Relaxed crystal structures

CuBS2 (P41212), relaxed in r2SCAN:
{"group": "P4_12_12", "cell": {"a": 5.794, "c": 7.036}, "sites": [["Cu", "4a", 0.8168, 0.8168, 0], ["B", "4a", 0.1893, 0.1893, 0], ["S", "8b", 0.3432, 0.2871, 0.7753]]}

CuBS2 (Pca21), relaxed in r2SCAN:
{"group": "Pca2_1", "cell": {"a": 5.736, "b": 7.018, "c": 11.194}, "sites": [["Cu", "4a", 0.8896, 0.3788, 0], ["Cu", "4a", 0.2338, 0.8731, 0.2532], ["B", "4a", 0.8752, 0.8755, -0.001], ["B", "4a", 0.2375, 0.3755, 0.2496], ["S", "4a", 0.8673, 0.8494, 0.1749], ["S", "4a", 0.9145, 0.4009, 0.1999], ["S", "4a", 0.2515, 0.3497, 0.423], ["S", "4a", 0.2961, 0.8987, 0.4512]]}
